Relaxed point defects in MgZrO3 (R3c)

Each is one defect in a periodic cell, named by the atoms that it adds and removes. Nearby atoms may have rearranged, and its site needn't be the most stable one. Unless it was free, the lattice is the bulk crystal's, which may come from another functional.

One interstitial H atom (HMg38O114Zr38, charge +1), loosely relaxed in r2SCAN:
191
Lattice="7.932 10.6856 4.7455 13.22 -1.5265 -4.7455 -5.288 12.2121 -4.7455" pbc="T T T"
O 8.743 9.291 -7.99
O 6.343 10.676 -8.001
O 8.738 12.056 -7.983
Mg 8.053 13.803 -7.196
Mg 10.623 9.139 -7.122
Mg 5.275 9.153 -7.117
Zr 7.984 10.573 -6.551
Zr 10.571 6.104 -6.481
Zr 2.639 10.683 -6.478
Zr 10.601 15.28 -6.473
H 6.418 12.728 -6.449
O 6.963 12.339 -5.712
O 12.423 3.182 -5.598
O 9.526 4.585 -5.613
O 7.134 5.947 -5.608
O 12.417 5.958 -5.617
O 4.499 7.774 -5.616
O 9.78 7.785 -5.627
O 1.591 9.157 -5.62
O 6.891 9.153 -5.622
O 12.167 9.165 -5.617
O -0.797 10.536 -5.618
O 4.476 10.526 -5.606
O 9.771 10.539 -5.624
O 1.856 12.357 -5.611
O 12.419 12.36 -5.615
O 4.247 13.731 -5.596
O 9.484 13.736 -5.646
O 7.137 15.103 -5.614
O 12.426 15.118 -5.611
O 9.782 16.931 -5.611
O 12.168 18.319 -5.613
Mg 10.57 3.068 -4.755
Mg 13.222 7.639 -4.751
Mg 10.562 12.219 -4.759
Mg 7.93 16.812 -4.753
Mg 2.644 7.629 -4.748
Mg 7.937 7.615 -4.736
Mg 0.003 12.206 -4.746
Mg 13.215 16.789 -4.737
Mg 5.187 12.176 -4.636
Zr 10.554 -0.032 -4.143
Zr 7.931 4.572 -4.1
Zr 13.224 4.601 -4.12
Zr 5.284 9.141 -4.101
Zr 0.009 9.162 -4.104
Zr 10.577 9.152 -4.099
Zr -2.628 13.732 -4.111
Zr 13.217 13.731 -4.099
Zr 2.626 13.753 -4.101
Zr 7.933 13.802 -4.083
Zr 10.577 18.316 -4.1
Zr 15.851 18.284 -4.129
O 14.304 3.097 -3.264
O 11.358 10.834 -3.252
O 8.945 12.217 -3.295
O 11.356 13.594 -3.26
O 6.345 16.788 -3.251
O 8.73 -0.157 -3.247
O 6.082 1.669 -3.244
O 9.01 3.039 -3.247
O 3.695 3.057 -3.241
O 6.091 4.427 -3.241
O 11.384 4.39 -3.24
O 3.439 6.248 -3.245
O 8.731 6.239 -3.242
O 14.015 6.258 -3.246
O 1.053 7.637 -3.246
O 6.342 7.628 -3.244
O 11.623 7.627 -3.25
O -1.838 9 -3.247
O 3.447 9.01 -3.241
O 8.73 9.006 -3.25
O 14.012 9.012 -3.244
O 0.795 10.833 -3.24
O 6.064 10.832 -3.247
O 16.66 10.829 -3.241
O -1.59 12.209 -3.244
O 3.679 12.229 -3.219
O 14.271 12.217 -3.236
O 0.79 13.594 -3.242
O 6.092 13.582 -3.244
O 16.667 13.587 -3.237
O -1.858 15.405 -3.234
O 3.438 15.412 -3.241
O 8.736 15.41 -3.238
O 14.012 15.404 -3.24
O 1.052 16.792 -3.242
O 11.629 16.796 -3.24
O 16.912 16.79 -3.246
O 3.445 18.168 -3.24
O 8.729 18.164 -3.244
O 14.025 18.167 -3.24
O 11.367 19.989 -3.245
O 11.406 1.542 -3.113
Mg 7.935 1.517 -2.373
Mg 0.003 6.107 -2.381
Mg 5.289 6.101 -2.37
Mg 10.578 6.098 -2.373
Mg 15.861 6.108 -2.371
Mg 2.642 10.686 -2.366
Mg 7.921 10.685 -2.386
Mg 13.214 10.687 -2.374
Mg -0.002 15.265 -2.368
Mg 5.287 15.265 -2.371
Mg 10.587 15.269 -2.361
Mg 15.863 15.258 -2.367
Mg 7.932 19.845 -2.377
Zr 0.002 3.053 -1.741
Zr 5.29 3.051 -1.734
Zr 10.563 3.06 -1.715
Zr 2.646 7.634 -1.734
Zr 7.935 7.631 -1.73
Zr 13.217 7.634 -1.732
Zr 18.509 7.618 -1.74
Zr 0.002 12.218 -1.726
Zr 5.287 12.212 -1.697
Zr 10.571 12.212 -1.745
Zr 15.866 12.206 -1.729
Zr 2.645 16.783 -1.732
Zr 7.926 16.806 -1.719
Zr 13.226 16.785 -1.729
Zr 5.294 21.369 -1.736
O 4.239 1.527 -0.871
O 1.838 2.901 -0.865
O 7.14 2.906 -0.875
O 4.495 4.72 -0.867
O 9.778 4.723 -0.866
O 1.591 6.111 -0.88
O 6.883 6.11 -0.869
O 12.162 6.105 -0.882
O 4.487 7.479 -0.869
O 9.777 7.482 -0.868
O 15.057 7.477 -0.869
O 1.853 9.306 -0.871
O 7.136 9.304 -0.878
O 12.422 9.307 -0.876
O 17.703 9.294 -0.883
O 4.237 10.688 -0.862
O 9.519 10.692 -0.889
O 14.809 10.689 -0.871
O 1.842 12.064 -0.863
O 7.136 12.066 -0.873
O 12.405 12.065 -0.875
O 17.72 12.067 -0.857
O 4.493 13.887 -0.867
O 9.78 13.882 -0.88
O 15.076 13.874 -0.864
O 1.591 15.266 -0.865
O 6.882 15.27 -0.877
O 12.17 15.265 -0.871
O 4.489 16.645 -0.871
O 9.774 16.642 -0.871
O 1.847 18.46 -0.869
O 7.134 18.467 -0.871
O 4.237 19.848 -0.872
Mg 2.644 4.581 -0.003
Mg 7.929 4.585 0.005
Mg 15.847 9.15 -0.004
Mg 5.288 9.154 -0.004
Mg 10.573 9.163 -0.007
Mg 2.643 13.739 0.005
Mg 7.934 13.741 -0.005
Mg 13.218 13.735 -0.001
Mg 5.29 18.319 -0.001
Zr 5.293 6.103 0.639
Zr 10.576 6.109 0.645
Zr 2.639 10.682 0.648
Zr 7.935 10.682 0.634
Zr 13.217 10.686 0.641
Zr 5.287 15.268 0.642
Zr 10.576 15.264 0.642
O 3.456 5.957 1.517
O 6.085 7.775 1.501
O 11.373 7.776 1.5
O 3.694 9.158 1.502
O 8.987 9.163 1.496
O 14.266 9.163 1.5
O 6.092 10.532 1.498
O 11.374 10.536 1.499
O 8.725 12.355 1.498
O 6.339 13.742 1.494
O 8.73 15.116 1.501
O 6.083 16.934 1.506
Mg 7.937 7.634 2.361
Mg 5.294 12.209 2.352
Mg 10.575 12.21 2.367
O 7.135 9.007 3.873
O 9.784 10.827 3.874
O 6.876 12.214 3.862
Mg 7.93 10.691 4.704

One interstitial H atom (HMg38O114Zr38, charge -1), relaxed in r2SCAN:
191
Lattice="7.932 10.6856 4.7455 13.22 -1.5265 -4.7455 -5.288 12.2121 -4.7455" pbc="T T T"
Mg 7.938 10.684 -9.485
O 8.732 9.294 -7.988
O 6.34 10.688 -7.987
O 8.74 12.045 -7.984
Mg 5.291 9.159 -7.115
Mg 10.58 9.153 -7.117
Mg 7.935 13.719 -7.112
Zr 10.583 6.1 -6.455
Zr 2.646 10.678 -6.474
Zr 7.937 10.671 -6.472
Zr 10.577 15.244 -6.507
O 12.438 3.176 -5.578
O 9.498 4.575 -5.639
O 7.129 5.958 -5.611
O 12.395 5.959 -5.579
O 4.49 7.778 -5.613
O 9.778 7.779 -5.609
O 1.595 9.157 -5.613
O 6.878 9.154 -5.614
O 12.169 9.161 -5.618
O -0.801 10.534 -5.611
O 4.491 10.542 -5.613
O 9.783 10.536 -5.615
O 1.848 12.349 -5.614
O 7.148 12.321 -5.601
O 12.429 12.348 -5.607
O 4.223 13.741 -5.623
O 9.518 13.742 -5.61
O 7.056 15.021 -5.564
O 12.427 15.106 -5.623
O 9.902 16.919 -5.566
O 12.195 18.347 -5.601
Mg 7.931 16.792 -4.912
Mg 10.579 3.066 -4.763
Mg 13.229 7.623 -4.763
Mg 2.642 7.629 -4.733
Mg 7.928 7.629 -4.739
Mg 0.001 12.205 -4.74
Mg 5.291 12.219 -4.746
Mg 10.572 12.212 -4.74
Mg 13.212 16.791 -4.746
Zr 10.577 0.001 -4.102
Zr 7.934 4.571 -4.104
Zr 0 9.145 -4.102
Zr 5.281 9.161 -4.099
Zr 10.575 9.159 -4.102
Zr -2.638 13.746 -4.104
Zr 2.651 13.737 -4.107
Zr 7.925 13.738 -4.088
Zr 13.217 13.746 -4.108
Zr 10.579 18.313 -4.089
Zr 15.866 18.312 -4.099
Zr 13.219 4.579 -3.937
O 14.347 2.929 -3.317
O 8.935 3.021 -3.25
O 11.226 4.43 -3.318
O 14.086 6.38 -3.317
O 14.012 9.07 -3.25
O 8.734 15.406 -3.252
O 6.332 16.789 -3.253
O 8.73 18.179 -3.252
O 8.73 -0.153 -3.241
O 6.069 1.667 -3.241
O 11.374 1.665 -3.24
O 3.689 3.063 -3.244
O 6.085 4.431 -3.242
O 3.431 6.252 -3.237
O 8.705 6.254 -3.239
O 1.044 7.634 -3.221
O 6.327 7.636 -3.242
O 11.618 7.636 -3.241
O -1.841 9.004 -3.237
O 3.442 9.014 -3.25
O 8.73 9.01 -3.241
O 0.791 10.823 -3.244
O 6.079 10.826 -3.235
O 11.366 10.834 -3.241
O 16.659 10.833 -3.243
O -1.592 12.215 -3.242
O 3.695 12.214 -3.244
O 8.986 12.204 -3.235
O 14.273 12.23 -3.24
O 0.81 13.582 -3.241
O 6.082 13.579 -3.224
O 11.377 13.591 -3.239
O 16.671 13.592 -3.244
O -1.796 15.387 -3.249
O 3.437 15.408 -3.24
O 14.015 15.412 -3.244
O 1.055 16.797 -3.241
O 11.639 16.797 -3.225
O 16.913 16.793 -3.249
O 3.431 18.174 -3.237
O 14.024 18.171 -3.236
O 11.378 19.998 -3.236
Mg 7.915 1.511 -2.367
Mg 5.281 6.106 -2.371
Mg 10.557 6.113 -2.367
Mg 15.879 6.118 -2.367
Mg 2.646 10.684 -2.374
Mg 7.929 10.682 -2.369
Mg 13.215 10.708 -2.368
Mg 0.022 15.259 -2.367
Mg 5.288 15.263 -2.371
Mg 10.579 15.267 -2.371
Mg 15.865 15.268 -2.374
Mg 7.929 19.846 -2.371
Mg 0 6.106 -2.28
H 13.217 4.579 -2.11
Zr 10.557 3.063 -1.762
Zr 13.238 7.644 -1.762
Zr 7.932 16.791 -1.771
Zr 5.283 3.05 -1.73
Zr 0.002 3.063 -1.709
Zr 2.635 7.629 -1.709
Zr 7.916 7.636 -1.726
Zr 18.518 7.644 -1.726
Zr 0.005 12.21 -1.73
Zr 5.288 12.211 -1.723
Zr 10.568 12.213 -1.728
Zr 15.864 12.218 -1.73
Zr 2.649 16.798 -1.729
Zr 13.22 16.793 -1.724
Zr 5.287 21.371 -1.723
O 1.852 0.143 -0.866
O 4.245 1.52 -0.874
O 1.865 2.886 -0.893
O 7.122 2.907 -0.862
O 4.493 4.726 -0.873
O 9.785 4.731 -0.865
O 6.876 6.105 -0.87
O 4.492 7.488 -0.864
O 9.741 7.495 -0.855
O 15.068 7.479 -0.865
O 1.856 9.331 -0.892
O 7.133 9.311 -0.868
O 12.433 9.317 -0.878
O 17.713 9.311 -0.869
O 4.238 10.691 -0.866
O 9.527 10.685 -0.867
O 14.82 10.697 -0.863
O 20.102 10.684 -0.864
O 1.849 12.076 -0.874
O 7.134 12.068 -0.867
O 12.415 12.071 -0.869
O 17.71 12.065 -0.872
O 4.498 13.885 -0.865
O 9.777 13.885 -0.867
O 15.058 13.882 -0.874
O 1.601 15.27 -0.869
O 6.885 15.274 -0.873
O 12.167 15.271 -0.865
O 4.492 16.648 -0.867
O 9.77 16.645 -0.873
O 1.846 18.464 -0.868
O 7.141 18.456 -0.873
O 4.24 19.844 -0.868
O 1.854 21.225 -0.869
O 1.607 6.131 -0.833
O 12.124 6.223 -0.82
Mg 2.631 4.576 -0.018
Mg 7.933 4.582 0.005
Mg 5.287 9.165 0.006
Mg 10.58 9.153 0
Mg 15.866 9.156 0.005
Mg 2.649 13.743 0.005
Mg 7.93 13.743 0.014
Mg 13.214 13.742 0.005
Mg 5.292 18.318 0.013
Zr 5.287 6.107 0.643
Zr 2.635 10.688 0.642
Zr 7.936 10.691 0.647
Zr 13.215 10.681 0.638
Zr 5.299 15.273 0.643
Zr 10.564 15.272 0.644
Zr 10.578 6.112 0.656
O 3.448 5.965 1.505
O 6.082 7.78 1.504
O 11.362 7.788 1.521
O 3.707 9.18 1.507
O 8.98 9.168 1.51
O 14.269 9.164 1.506
O 6.093 10.548 1.503
O 11.374 10.538 1.502
O 8.728 12.357 1.497
O 6.342 13.749 1.509
O 8.733 15.125 1.524
O 6.088 16.931 1.524
Mg 7.93 7.637 2.376
Mg 5.291 12.219 2.375
Mg 10.573 12.212 2.372
